Relaxed surfaces of CuPd7S8 (Pm)

Miller indices refer to the conventional cell with roughly a = 6.5 Å, b = 6.6 Å, c = 6.5 Å, beta = 90.2°. A slab's termination, or an adsorbate's site, needn't be the most stable one. Unless it was free, the lattice is the bulk crystal's, which may come from another functional.

A (10-1) slab (8 Cu, 56 Pd and 64 S atoms), relaxed in r2SCAN with the first 56 atoms held:
128
Lattice="11.2734 0 0 -4.2005 21.4086 0 0 0 23.4463" pbc="T T F"
S 9.817 1.127 10.406
Pd 1.864 1.347 10.382
Pd 7.493 1.342 10.406
S 5.184 1.548 10.395
S 8.018 3.616 10.406
S 3.096 4.437 10.395
S 5.948 6.479 10.406
Pd 3.625 6.694 10.406
Pd 9.269 6.699 10.382
S 1.316 6.9 10.395
S 4.149 8.968 10.406
S -0.773 9.789 10.395
S 2.08 11.831 10.406
Pd -0.244 12.046 10.406
Pd 5.4 12.051 10.382
S 8.72 12.252 10.395
S 0.281 14.32 10.406
S 6.632 15.141 10.395
S -1.788 17.183 10.406
Pd 1.532 17.404 10.382
Pd 7.161 17.398 10.406
S 4.852 17.604 10.395
S -3.588 19.672 10.406
S 2.764 20.493 10.395
Pd 10.122 3.242 11.419
Pd 6.254 8.594 11.419
Pd 2.385 13.946 11.419
Pd -1.483 19.299 11.419
Cu 6.4 4.626 11.723
Cu 2.532 9.978 11.723
Cu -1.337 15.33 11.723
Cu 6.068 20.683 11.723
S 2.752 0.114 12.149
S 0.971 2.577 12.149
S 10.156 5.466 12.149
S 8.376 7.929 12.149
S 6.288 10.818 12.149
S 4.508 13.281 12.149
S 2.42 16.17 12.149
S 0.639 18.633 12.149
Pd 4.697 1.339 12.693
Pd 2.744 4.04 12.693
Pd 0.829 6.691 12.693
Pd -1.124 9.392 12.693
Pd 8.234 12.043 12.693
Pd 6.281 14.744 12.693
Pd 4.365 17.395 12.693
Pd 2.412 20.097 12.693
S 6.467 2.815 13.197
S 4.702 5.258 13.197
S 2.599 8.167 13.197
S 0.833 10.61 13.197
S -1.27 13.519 13.197
S -3.035 15.962 13.197
S 6.135 18.871 13.197
S 4.37 21.314 13.197
S 6.348 3.304 7.366
S 5.128 4.992 7.365
S 2.46 8.649 7.405
S 1.248 10.327 7.405
S -1.389 14.008 7.366
S -2.609 15.696 7.365
S 5.997 19.353 7.405
S 4.784 21.031 7.405
Cu 2.886 2.085 7.977
Cu 6.422 12.79 7.977
Pd 10.439 1.217 8.197
Pd 8.339 4.175 8.232
Pd 6.58 6.609 8.232
Pd 4.431 9.529 8.197
Pd 2.702 11.922 8.197
Pd 0.602 14.879 8.232
Pd -1.157 17.313 8.232
Pd -3.306 20.233 8.197
S 2.827 0.009 8.585
S 0.895 2.681 8.585
S 10.175 5.434 8.624
S 8.351 7.957 8.624
S 6.363 10.713 8.585
S 4.432 13.385 8.585
S 2.438 16.138 8.624
S 0.615 18.661 8.624
Pd 4.76 3.441 9.109
Pd 0.858 8.768 9.127
Pd 8.297 14.145 9.109
Pd 4.394 19.472 9.127
Pd 0.921 4.784 9.466
Pd 8.368 10.078 9.466
Pd 4.457 15.489 9.466
Pd 0.631 20.782 9.466
Pd 1.081 0.782 13.678
Pd 8.521 6.159 13.657
Pd 4.618 11.487 13.678
Pd 0.784 16.863 13.657
Pd 8.781 2.21 13.927
Pd 4.848 7.64 13.929
Pd 1.044 12.914 13.927
Pd -2.889 18.345 13.929
Cu 3.07 2.237 14.477
Cu 6.606 12.941 14.477
Pd 6.59 0.763 14.641
Pd 6.398 4.623 14.577
Pd 2.789 6.004 14.646
Pd 0.836 8.752 14.635
Pd -1.147 11.467 14.641
Pd -1.339 15.328 14.577
Pd 6.325 16.708 14.646
Pd 4.373 19.456 14.635
S 10.75 1.798 15.083
S 8.784 4.288 15.087
S 0.584 6.437 15.073
S 6.826 6.996 15.088
S -1.44 9.239 15.074
Pd 7.368 9.316 15.148
S 5.079 9.643 15.08
S 3.013 12.502 15.083
S 1.047 14.992 15.087
S 4.121 17.141 15.073
S -0.911 17.7 15.088
S 2.096 19.943 15.074
Pd -0.369 20.021 15.148
S -2.658 20.347 15.08
Pd -0.116 4.074 15.161
Pd 3.421 14.778 15.161
S 4.419 0.828 15.308
S 7.956 11.532 15.308
S 2.169 3.939 15.361
S 5.706 14.643 15.361

A (10-1) slab (8 Cu, 56 Pd and 64 S atoms), relaxed in r2SCAN with the first 66 atoms held:
128
Lattice="11.2734 0 0 -4.2005 21.4086 0 0 0 23.4463" pbc="T T F"
S 6.348 3.304 6.115
S 5.128 4.992 6.116
S -1.389 14.008 6.115
S -2.609 15.696 6.116
S 2.46 8.649 6.155
S 1.248 10.327 6.154
S 5.997 19.353 6.155
S 4.784 21.031 6.154
Cu 2.886 2.086 6.727
Cu 6.422 12.791 6.727
Pd 10.439 1.217 6.947
Pd 4.431 9.529 6.947
Pd 2.702 11.921 6.947
Pd -3.306 20.233 6.947
Pd 8.339 4.175 6.982
Pd 6.581 6.608 6.982
Pd 0.602 14.88 6.982
Pd -1.156 17.313 6.982
S 2.827 0.009 7.334
S 0.895 2.681 7.335
S 6.363 10.714 7.334
S 4.432 13.386 7.335
S 10.175 5.434 7.374
S 8.351 7.957 7.375
S 2.438 16.138 7.374
S 0.614 18.661 7.375
Pd 4.761 3.441 7.859
Pd 0.858 8.768 7.877
Pd 8.297 14.145 7.859
Pd 4.394 19.472 7.877
Pd 0.921 4.784 8.216
Pd 8.368 10.078 8.216
Pd 4.457 15.489 8.216
Pd 0.631 20.782 8.216
Pd 1.864 1.347 9.132
S 5.184 1.548 9.145
S 3.096 4.437 9.145
Pd 9.269 6.699 9.132
S 1.316 6.9 9.145
S -0.773 9.789 9.145
Pd 5.4 12.051 9.132
S 8.72 12.252 9.145
S 6.632 15.141 9.145
Pd 1.532 17.404 9.132
S 4.852 17.604 9.145
S 2.764 20.493 9.145
S 9.817 1.127 9.156
Pd 7.493 1.342 9.156
S 8.018 3.616 9.156
S 5.948 6.479 9.156
Pd 3.625 6.694 9.156
S 4.149 8.968 9.156
S 2.08 11.831 9.156
Pd -0.244 12.046 9.156
S 0.281 14.32 9.156
S -1.788 17.183 9.156
Pd 7.161 17.398 9.156
S -3.588 19.672 9.156
Pd 10.122 3.242 10.169
Pd 6.254 8.594 10.169
Pd 2.385 13.946 10.169
Pd -1.483 19.299 10.169
Cu 6.4 4.626 10.473
Cu 2.532 9.978 10.473
Cu -1.337 15.33 10.473
Cu 6.068 20.683 10.473
S 2.721 0.106 10.893
S 0.977 2.583 10.904
S 10.161 5.463 10.9
S 8.384 7.938 10.902
S 6.257 10.811 10.893
S 4.513 13.287 10.904
S 2.424 16.168 10.9
S 0.647 18.642 10.902
Pd 4.589 1.389 11.443
Pd 2.831 3.921 11.384
Pd 0.795 6.655 11.404
Pd -1.12 9.339 11.403
Pd 8.125 12.094 11.443
Pd 6.367 14.625 11.384
Pd 4.331 17.36 11.404
Pd 2.416 20.043 11.403
S 6.589 2.718 12.023
S -1.148 13.423 12.023
S 4.65 5.31 12.106
S 2.667 8.143 12.062
S 0.922 10.659 12.104
S -3.087 16.015 12.106
S 6.203 18.847 12.062
S 4.459 21.364 12.104
Pd 8.563 6.187 12.431
Pd 0.826 16.891 12.431
Pd 1.125 0.821 12.476
Pd 4.661 11.526 12.476
Pd 8.908 2.219 12.789
Pd 4.858 7.65 12.778
Pd 1.171 12.923 12.789
Pd -2.879 18.355 12.778
Pd 6.603 0.72 13.288
Pd 6.482 4.619 13.274
Pd -1.134 11.425 13.288
Pd -1.255 15.324 13.274
Pd 2.705 5.881 13.367
Pd 0.855 8.721 13.421
Pd 6.241 16.585 13.367
Pd 4.392 19.426 13.421
Cu 2.978 2.417 13.464
Cu 6.515 13.121 13.464
S 4.392 0.857 13.84
S 0.519 6.415 13.759
S -1.441 9.19 13.766
S 7.928 11.561 13.84
S 4.056 17.119 13.759
S 2.096 19.894 13.766
S 8.806 4.335 13.891
S 6.869 6.993 13.892
Pd 7.379 9.329 13.862
S 5.113 9.679 13.878
S 1.069 15.039 13.891
S -0.868 17.697 13.892
Pd -0.358 20.033 13.862
S -2.624 20.384 13.878
S 10.845 1.794 13.962
S 3.108 12.498 13.962
Pd -0.09 4.068 14.054
Pd 3.447 14.772 14.054
S 2.15 4.014 14.557
S 5.686 14.719 14.557

A (10-1) slab with H added as an adsorbate (8 Cu, 1 H, 56 Pd and 64 S atoms), relaxed in r2SCAN with the first 66 atoms held:
129
Lattice="11.2734 0 0 -4.2005 21.4086 0 0 0 23.4463" pbc="T T F"
S 6.348 3.304 6.115
S 5.128 4.992 6.116
S -1.389 14.008 6.115
S -2.609 15.696 6.116
S 2.46 8.649 6.155
S 1.248 10.327 6.154
S 5.997 19.353 6.155
S 4.784 21.031 6.154
Cu 2.886 2.086 6.727
Cu 6.422 12.791 6.727
Pd 10.439 1.217 6.947
Pd 4.431 9.529 6.947
Pd 2.702 11.921 6.947
Pd -3.306 20.233 6.947
Pd 8.339 4.175 6.982
Pd 6.581 6.608 6.982
Pd 0.602 14.88 6.982
Pd -1.156 17.313 6.982
S 2.827 0.009 7.334
S 0.895 2.681 7.335
S 6.363 10.714 7.334
S 4.432 13.386 7.335
S 10.175 5.434 7.374
S 8.351 7.957 7.375
S 2.438 16.138 7.374
S 0.614 18.661 7.375
Pd 4.761 3.441 7.859
Pd 0.858 8.768 7.877
Pd 8.297 14.145 7.859
Pd 4.394 19.472 7.877
Pd 0.921 4.784 8.216
Pd 8.368 10.078 8.216
Pd 4.457 15.489 8.216
Pd 0.631 20.782 8.216
Pd 1.864 1.347 9.132
S 5.184 1.548 9.145
S 3.096 4.437 9.145
Pd 9.269 6.699 9.132
S 1.316 6.9 9.145
S -0.773 9.789 9.145
Pd 5.4 12.051 9.132
S 8.72 12.252 9.145
S 6.632 15.141 9.145
Pd 1.532 17.404 9.132
S 4.852 17.604 9.145
S 2.764 20.493 9.145
S 9.817 1.127 9.156
Pd 7.493 1.342 9.156
S 8.018 3.616 9.156
S 5.948 6.479 9.156
Pd 3.625 6.694 9.156
S 4.149 8.968 9.156
S 2.08 11.831 9.156
Pd -0.244 12.046 9.156
S 0.281 14.32 9.156
S -1.788 17.183 9.156
Pd 7.161 17.398 9.156
S -3.588 19.672 9.156
Pd 10.122 3.242 10.169
Pd 6.254 8.594 10.169
Pd 2.385 13.946 10.169
Pd -1.483 19.299 10.169
Cu 6.4 4.626 10.473
Cu 2.532 9.978 10.473
Cu -1.337 15.33 10.473
Cu 6.068 20.683 10.473
S 2.722 0.106 10.892
S 0.973 2.575 10.908
S 10.153 5.458 10.898
S 8.388 7.94 10.908
S 6.271 10.822 10.894
S 4.521 13.311 10.889
S 2.429 16.171 10.899
S 0.648 18.645 10.901
Pd 4.59 1.392 11.439
Pd 2.836 3.9 11.384
Pd 0.801 6.617 11.405
Pd -1.106 9.339 11.413
Pd 8.149 12.097 11.45
Pd 6.383 14.63 11.392
Pd 4.337 17.365 11.409
Pd 2.419 20.043 11.405
S 6.619 2.7 11.992
S -1.132 13.428 12.022
S 2.664 8.066 12.051
S 0.943 10.631 12.121
S -3.071 16.016 12.105
S 6.212 18.848 12.067
S 4.472 21.367 12.11
S 4.654 5.25 12.169
Pd 8.572 6.183 12.443
Pd 0.83 16.894 12.428
Pd 1.132 0.812 12.481
Pd 4.651 11.604 12.459
Pd 8.938 2.208 12.799
Pd 4.844 7.528 12.789
Pd 1.178 12.932 12.776
Pd -2.865 18.36 12.779
Pd 6.612 0.726 13.275
Pd 6.525 4.567 13.285
Pd -1.094 11.437 13.287
Pd -1.249 15.325 13.287
Pd 2.682 5.789 13.411
Pd 0.867 8.663 13.418
Pd 6.263 16.6 13.364
Pd 4.399 19.435 13.426
Cu 2.962 2.427 13.501
Cu 6.559 13.123 13.484
S 5.177 9.67 13.704
S 4.395 0.87 13.823
S 0.504 6.369 13.762
S -1.408 9.209 13.8
S 4.079 17.135 13.771
S 2.104 19.901 13.77
S 8.818 4.334 13.912
S 6.886 6.988 13.905
Pd 7.471 9.31 13.875
S 7.978 11.572 13.879
S 1.087 15.039 13.879
S -0.858 17.702 13.896
Pd -0.347 20.04 13.864
S -2.611 20.382 13.886
S 10.852 1.743 13.985
S 3.119 12.55 13.951
Pd -0.096 4.008 14.08
Pd 3.466 14.817 14.069
S 5.713 14.728 14.556
S 2.123 3.97 14.667
H 4.642 9.659 14.946

A (10-1) slab with H added as an adsorbate (8 Cu, 1 H, 56 Pd and 64 S atoms), relaxed in r2SCAN with the first 66 atoms held:
129
Lattice="11.2734 0 0 -4.2005 21.4086 0 0 0 23.4463" pbc="T T F"
S 4.42 0.827 6.876
S 2.17 3.939 6.85
S 7.956 11.531 6.876
S 5.706 14.643 6.85
Pd -0.116 4.074 7.039
Pd 7.368 9.316 7.046
Pd 3.42 14.778 7.039
Pd -0.369 20.021 7.046
S 10.75 1.798 7.114
S 8.784 4.287 7.108
S 0.584 6.437 7.124
S 6.826 6.996 7.108
S -1.441 9.239 7.123
S 5.079 9.643 7.115
S 3.013 12.502 7.114
S 1.047 14.991 7.108
S 4.12 17.142 7.124
S -0.911 17.7 7.108
S 2.096 19.943 7.123
S -2.658 20.347 7.115
Pd 6.586 0.764 7.553
Pd 6.398 4.624 7.619
Pd 2.79 6.008 7.551
Pd 0.835 8.752 7.562
Pd -1.151 11.468 7.553
Pd -1.339 15.328 7.619
Pd 6.326 16.712 7.551
Pd 4.372 19.456 7.562
Cu 3.074 2.231 7.722
Cu 6.611 12.935 7.722
Pd 8.78 2.209 8.269
Pd 4.849 7.642 8.268
Pd 1.043 12.913 8.269
Pd -2.888 18.346 8.268
Pd 1.082 0.782 8.519
Pd 8.521 6.159 8.54
Pd 4.618 11.486 8.519
Pd 0.784 16.863 8.54
S 6.467 2.815 8.999
S 4.702 5.258 8.999
S 2.599 8.167 8.999
S 0.833 10.61 8.999
S -1.27 13.519 8.999
S -3.035 15.962 8.999
S 6.135 18.871 8.999
S 4.37 21.314 8.999
Pd 4.697 1.339 9.503
Pd 2.744 4.04 9.503
Pd 0.829 6.691 9.503
Pd -1.124 9.392 9.503
Pd 8.234 12.043 9.503
Pd 6.281 14.744 9.503
Pd 4.365 17.395 9.503
Pd 2.412 20.097 9.503
S 2.752 0.114 10.047
S 0.971 2.577 10.047
S 10.156 5.466 10.047
S 8.376 7.929 10.047
S 6.288 10.818 10.047
S 4.508 13.281 10.047
S 2.42 16.17 10.047
S 0.639 18.633 10.047
Cu 6.4 4.626 10.473
Cu 2.532 9.978 10.473
Cu -1.337 15.33 10.473
Cu 6.068 20.683 10.473
Pd 10.108 3.228 10.746
Pd 6.223 8.56 10.736
Pd 2.376 13.937 10.741
Pd -1.499 19.291 10.742
S 9.802 1.116 11.741
S 8.011 3.592 11.742
S 4.14 8.954 11.743
S 2.078 11.825 11.743
S 0.281 14.317 11.737
S -1.807 17.183 11.734
S -3.6 19.668 11.739
Pd 7.488 1.327 11.828
S 5.187 1.521 11.789
S 3.069 4.446 11.8
S 5.929 6.451 11.764
Pd 3.613 6.691 11.831
S 1.308 6.905 11.795
S -0.76 9.801 11.793
Pd -0.228 12.054 11.83
S 8.742 12.256 11.789
S 6.613 15.159 11.795
Pd 7.152 17.406 11.829
S 4.846 17.61 11.788
S 2.758 20.483 11.789
Pd 1.841 1.332 11.855
Pd 9.296 6.706 11.854
Pd 5.382 12.054 11.857
Pd 1.567 17.432 11.887
Pd 0.912 4.787 12.741
Pd 4.448 15.5 12.731
Pd 0.626 20.775 12.729
Pd 8.404 10.15 12.756
Pd 4.729 3.407 13.067
Pd 0.859 8.775 13.065
Pd 8.279 14.144 13.07
Pd 4.379 19.465 13.061
S 8.292 7.978 13.539
S 0.882 2.684 13.628
S 10.164 5.428 13.603
S 6.382 10.764 13.639
S 4.408 13.402 13.623
S 2.443 16.137 13.606
S 0.603 18.67 13.603
S -1.378 21.403 13.625
Pd 8.306 4.165 13.942
Pd 0.592 14.885 13.925
Pd -1.171 17.312 13.921
Pd 10.423 1.211 13.964
Pd 6.556 6.489 14.034
Pd 4.432 9.565 13.954
Pd 2.678 11.936 13.975
Pd -3.319 20.222 13.964
Cu 2.864 2.068 14.243
Cu 6.402 12.842 14.246
H 9.175 7.91 14.558
S 6.344 3.234 14.783
S 5.117 4.917 14.838
S 2.483 8.673 14.766
S 1.244 10.335 14.783
S -1.394 14.018 14.799
S -2.621 15.702 14.797
S 5.991 19.346 14.77
S 4.781 21.028 14.775

A (10-1) slab with H added as an adsorbate (8 Cu, 1 H, 56 Pd and 64 S atoms), relaxed in r2SCAN with the first 66 atoms held:
129
Lattice="11.2734 0 0 -4.2005 21.4086 0 0 0 23.4463" pbc="T T F"
S 4.42 0.827 6.876
S 2.17 3.939 6.85
S 7.956 11.531 6.876
S 5.706 14.643 6.85
Pd -0.116 4.074 7.039
Pd 7.368 9.316 7.046
Pd 3.42 14.778 7.039
Pd -0.369 20.021 7.046
S 10.75 1.798 7.114
S 8.784 4.287 7.108
S 0.584 6.437 7.124
S 6.826 6.996 7.108
S -1.441 9.239 7.123
S 5.079 9.643 7.115
S 3.013 12.502 7.114
S 1.047 14.991 7.108
S 4.12 17.142 7.124
S -0.911 17.7 7.108
S 2.096 19.943 7.123
S -2.658 20.347 7.115
Pd 6.586 0.764 7.553
Pd 6.398 4.624 7.619
Pd 2.79 6.008 7.551
Pd 0.835 8.752 7.562
Pd -1.151 11.468 7.553
Pd -1.339 15.328 7.619
Pd 6.326 16.712 7.551
Pd 4.372 19.456 7.562
Cu 3.074 2.231 7.722
Cu 6.611 12.935 7.722
Pd 8.78 2.209 8.269
Pd 4.849 7.642 8.268
Pd 1.043 12.913 8.269
Pd -2.888 18.346 8.268
Pd 1.082 0.782 8.519
Pd 8.521 6.159 8.54
Pd 4.618 11.486 8.519
Pd 0.784 16.863 8.54
S 6.467 2.815 8.999
S 4.702 5.258 8.999
S 2.599 8.167 8.999
S 0.833 10.61 8.999
S -1.27 13.519 8.999
S -3.035 15.962 8.999
S 6.135 18.871 8.999
S 4.37 21.314 8.999
Pd 4.697 1.339 9.503
Pd 2.744 4.04 9.503
Pd 0.829 6.691 9.503
Pd -1.124 9.392 9.503
Pd 8.234 12.043 9.503
Pd 6.281 14.744 9.503
Pd 4.365 17.395 9.503
Pd 2.412 20.097 9.503
S 2.752 0.114 10.047
S 0.971 2.577 10.047
S 10.156 5.466 10.047
S 8.376 7.929 10.047
S 6.288 10.818 10.047
S 4.508 13.281 10.047
S 2.42 16.17 10.047
S 0.639 18.633 10.047
Cu 6.4 4.626 10.473
Cu 2.532 9.978 10.473
Cu -1.337 15.33 10.473
Cu 6.068 20.683 10.473
Pd 10.108 3.229 10.737
Pd 2.353 13.921 10.704
Pd 6.239 8.595 10.759
Pd -1.491 19.291 10.759
S 9.804 1.117 11.734
S 8.009 3.598 11.729
S 5.926 6.483 11.74
S 2.065 11.814 11.713
S 0.261 14.301 11.7
S -3.594 19.665 11.75
Pd 7.491 1.331 11.825
S 5.187 1.524 11.793
S 3.077 4.468 11.795
Pd 3.614 6.72 11.845
S 1.308 6.935 11.807
S 4.137 8.984 11.766
S -0.795 9.784 11.785
Pd -0.25 12.031 11.793
S 8.719 12.222 11.789
S 6.644 15.151 11.806
S -1.784 17.177 11.753
Pd 7.172 17.401 11.847
S 4.863 17.606 11.792
S 2.76 20.487 11.787
Pd 1.843 1.338 11.853
Pd 9.305 6.726 11.887
Pd 5.379 12.045 11.86
Pd 1.577 17.416 11.892
Pd 0.916 4.806 12.734
Pd 8.351 10.071 12.732
Pd 0.63 20.773 12.73
Pd 4.483 15.495 12.753
Pd 4.738 3.425 13.06
Pd 0.832 8.809 13.074
Pd 8.317 14.116 13.071
Pd 4.382 19.469 13.058
S 2.829 0.008 13.629
S 0.879 2.698 13.614
S 10.175 5.423 13.605
S 8.34 7.963 13.604
S 6.357 10.728 13.642
S 4.446 13.394 13.631
S 2.476 16.126 13.608
S 0.633 18.666 13.611
Pd 8.333 4.153 13.917
Pd 6.585 6.578 13.918
Pd -1.094 17.244 13.929
Pd 10.409 1.238 13.959
Pd 4.369 9.619 13.981
Pd 2.625 12.011 14.021
Pd 0.663 14.792 13.953
Pd -3.329 20.26 13.961
Cu 2.865 2.089 14.228
Cu 6.439 12.806 14.25
H 1.631 13.4 14.271
S 6.344 3.279 14.784
S 5.133 4.973 14.791
S 2.414 8.757 14.809
S 1.148 10.384 14.819
S -1.367 13.917 14.816
S -2.528 15.638 14.819
S 5.988 19.381 14.771
S 4.761 21.05 14.762

A (10-1) slab with S added as an adsorbate (8 Cu, 56 Pd and 65 S atoms), relaxed in r2SCAN with the first 66 atoms held:
129
Lattice="11.2734 0 0 -4.2005 21.4086 0 0 0 23.4463" pbc="T T F"
S 4.42 0.827 6.876
S 2.17 3.939 6.85
S 7.956 11.531 6.876
S 5.706 14.643 6.85
Pd -0.116 4.074 7.039
Pd 7.368 9.316 7.046
Pd 3.42 14.778 7.039
Pd -0.369 20.021 7.046
S 10.75 1.798 7.114
S 8.784 4.287 7.108
S 0.584 6.437 7.124
S 6.826 6.996 7.108
S -1.441 9.239 7.123
S 5.079 9.643 7.115
S 3.013 12.502 7.114
S 1.047 14.991 7.108
S 4.12 17.142 7.124
S -0.911 17.7 7.108
S 2.096 19.943 7.123
S -2.658 20.347 7.115
Pd 6.586 0.764 7.553
Pd 6.398 4.624 7.619
Pd 2.79 6.008 7.551
Pd 0.835 8.752 7.562
Pd -1.151 11.468 7.553
Pd -1.339 15.328 7.619
Pd 6.326 16.712 7.551
Pd 4.372 19.456 7.562
Cu 3.074 2.231 7.722
Cu 6.611 12.935 7.722
Pd 8.78 2.209 8.269
Pd 4.849 7.642 8.268
Pd 1.043 12.913 8.269
Pd -2.888 18.346 8.268
Pd 1.082 0.782 8.519
Pd 8.521 6.159 8.54
Pd 4.618 11.486 8.519
Pd 0.784 16.863 8.54
S 6.467 2.815 8.999
S 4.702 5.258 8.999
S 2.599 8.167 8.999
S 0.833 10.61 8.999
S -1.27 13.519 8.999
S -3.035 15.962 8.999
S 6.135 18.871 8.999
S 4.37 21.314 8.999
Pd 4.697 1.339 9.503
Pd 2.744 4.04 9.503
Pd 0.829 6.691 9.503
Pd -1.124 9.392 9.503
Pd 8.234 12.043 9.503
Pd 6.281 14.744 9.503
Pd 4.365 17.395 9.503
Pd 2.412 20.097 9.503
S 2.752 0.114 10.047
S 0.971 2.577 10.047
S 10.156 5.466 10.047
S 8.376 7.929 10.047
S 6.288 10.818 10.047
S 4.508 13.281 10.047
S 2.42 16.17 10.047
S 0.639 18.633 10.047
Cu 6.4 4.626 10.473
Cu 2.532 9.978 10.473
Cu -1.337 15.33 10.473
Cu 6.068 20.683 10.473
Pd 6.238 8.588 10.739
Pd 2.375 13.935 10.743
Pd 10.114 3.234 10.751
Pd -1.493 19.294 10.755
S 8.012 3.599 11.719
S 5.926 6.479 11.723
S 4.135 8.957 11.735
S 2.07 11.82 11.738
S 0.274 14.302 11.733
S -1.804 17.182 11.728
S 9.78 1.139 11.805
Pd 7.471 1.339 11.795
Pd 1.865 1.352 11.829
S 5.168 1.53 11.789
S 3.068 4.444 11.786
Pd 3.61 6.692 11.818
S 1.306 6.887 11.791
S -0.772 9.781 11.788
Pd -0.241 12.035 11.827
S 8.729 12.227 11.791
S 6.614 15.139 11.793
Pd 7.155 17.385 11.806
S 4.85 17.59 11.774
S -3.587 19.638 11.807
S 2.735 20.5 11.777
Pd 9.311 6.726 11.889
Pd 5.375 12.031 11.856
Pd 1.569 17.434 11.886
Pd 0.913 4.768 12.737
Pd 8.37 10.069 12.725
Pd 4.446 15.478 12.72
Pd 0.599 20.783 12.731
Pd 4.718 3.422 13.027
Pd 4.378 19.469 13.004
Pd 0.843 8.749 13.056
Pd 8.279 14.121 13.063
S 2.78 0.059 13.564
S 0.927 2.632 13.56
S 10.181 5.418 13.603
S 8.353 7.967 13.604
S 6.364 10.691 13.619
S 4.412 13.384 13.624
S 2.444 16.13 13.597
S 0.594 18.672 13.595
Pd 8.32 4.173 13.899
Pd 6.577 6.599 13.901
Pd 0.591 14.879 13.917
Pd -1.167 17.299 13.913
Pd 4.425 9.508 13.956
Pd 2.683 11.912 13.959
Pd 10.459 1.128 14.083
Pd -3.392 20.287 14.086
Cu 6.404 12.773 14.215
S 6.329 3.305 14.739
S 5.121 4.988 14.741
S 2.458 8.637 14.762
S 1.243 10.315 14.766
S -1.39 13.999 14.789
S -2.612 15.684 14.786
S 5.889 19.286 14.766
S 4.677 20.964 14.763
Cu 1.948 1.418 15.113
S 0.393 0.287 16.056

A (10-1) slab with S added as an adsorbate (8 Cu, 56 Pd and 65 S atoms), relaxed in r2SCAN with the first 66 atoms held:
129
Lattice="11.2734 0 0 -4.2005 21.4086 0 0 0 23.4463" pbc="T T F"
S 6.348 3.304 6.115
S 5.128 4.992 6.116
S -1.389 14.008 6.115
S -2.609 15.696 6.116
S 2.46 8.649 6.155
S 1.248 10.327 6.154
S 5.997 19.353 6.155
S 4.784 21.031 6.154
Cu 2.886 2.086 6.727
Cu 6.422 12.791 6.727
Pd 10.439 1.217 6.947
Pd 4.431 9.529 6.947
Pd 2.702 11.921 6.947
Pd -3.306 20.233 6.947
Pd 8.339 4.175 6.982
Pd 6.581 6.608 6.982
Pd 0.602 14.88 6.982
Pd -1.156 17.313 6.982
S 2.827 0.009 7.334
S 0.895 2.681 7.335
S 6.363 10.714 7.334
S 4.432 13.386 7.335
S 10.175 5.434 7.374
S 8.351 7.957 7.375
S 2.438 16.138 7.374
S 0.614 18.661 7.375
Pd 4.761 3.441 7.859
Pd 0.858 8.768 7.877
Pd 8.297 14.145 7.859
Pd 4.394 19.472 7.877
Pd 0.921 4.784 8.216
Pd 8.368 10.078 8.216
Pd 4.457 15.489 8.216
Pd 0.631 20.782 8.216
Pd 1.864 1.347 9.132
S 5.184 1.548 9.145
S 3.096 4.437 9.145
Pd 9.269 6.699 9.132
S 1.316 6.9 9.145
S -0.773 9.789 9.145
Pd 5.4 12.051 9.132
S 8.72 12.252 9.145
S 6.632 15.141 9.145
Pd 1.532 17.404 9.132
S 4.852 17.604 9.145
S 2.764 20.493 9.145
S 9.817 1.127 9.156
Pd 7.493 1.342 9.156
S 8.018 3.616 9.156
S 5.948 6.479 9.156
Pd 3.625 6.694 9.156
S 4.149 8.968 9.156
S 2.08 11.831 9.156
Pd -0.244 12.046 9.156
S 0.281 14.32 9.156
S -1.788 17.183 9.156
Pd 7.161 17.398 9.156
S -3.588 19.672 9.156
Pd 10.122 3.242 10.169
Pd 6.254 8.594 10.169
Pd 2.385 13.946 10.169
Pd -1.483 19.299 10.169
Cu 6.4 4.626 10.473
Cu 2.532 9.978 10.473
Cu -1.337 15.33 10.473
Cu 6.068 20.683 10.473
S 2.744 0.114 10.904
S 0.937 2.542 10.899
S 10.162 5.457 10.885
S 8.393 7.927 10.904
S 6.263 10.815 10.9
S 4.513 13.29 10.9
S 2.424 16.167 10.895
S 0.635 18.64 10.904
Pd 4.574 1.468 11.396
Pd 2.669 4.023 11.426
Pd 0.784 6.682 11.436
Pd -1.077 9.289 11.416
Pd 6.362 14.63 11.389
Pd 4.326 17.363 11.404
Pd 2.369 20.082 11.408
Pd 8.143 12.089 11.455
S 4.616 5.398 11.99
S 2.651 8.25 11.971
S 0.886 10.69 12.047
S -1.164 13.426 12.009
S 4.386 21.327 12.027
S 6.452 2.711 12.133
S -3.085 16.025 12.084
S 6.197 18.855 12.083
Pd 8.513 6.149 12.397
Pd 0.815 16.874 12.419
Pd 1.112 0.76 12.463
Pd 4.665 11.541 12.477
Pd 4.844 7.737 12.696
Pd 8.751 2.134 12.767
Pd 1.168 12.94 12.761
Pd -2.867 18.367 12.785
Pd 6.385 4.687 13.252
Pd -1.088 11.394 13.27
Pd -1.275 15.317 13.282
Pd 6.248 16.624 13.348
Pd 6.378 0.728 13.405
Cu 6.564 13.096 13.434
Pd 4.35 19.442 13.407
Cu 3.145 2.047 13.61
Pd 1.222 9.022 13.582
S 2.112 3.904 13.715
Pd 3.192 5.94 13.737
S -0.017 6.31 13.662
Pd -0.165 4.023 13.847
S 6.822 7.04 13.825
S -1.427 9.154 13.76
S 4.054 17.125 13.761
S 2.063 19.884 13.769
S 10.753 1.708 13.889
S 8.719 4.241 13.871
Pd 7.42 9.355 13.87
S 5.119 9.709 13.893
S 7.989 11.568 13.89
S 3.103 12.516 13.945
S 1.074 15.029 13.88
S -0.881 17.644 13.886
S -2.65 20.366 13.927
Pd 3.457 14.786 14.043
Pd -0.378 19.978 14.035
S 5.712 14.713 14.48
S 4.432 0.708 14.579
S 1.505 7.053 14.879
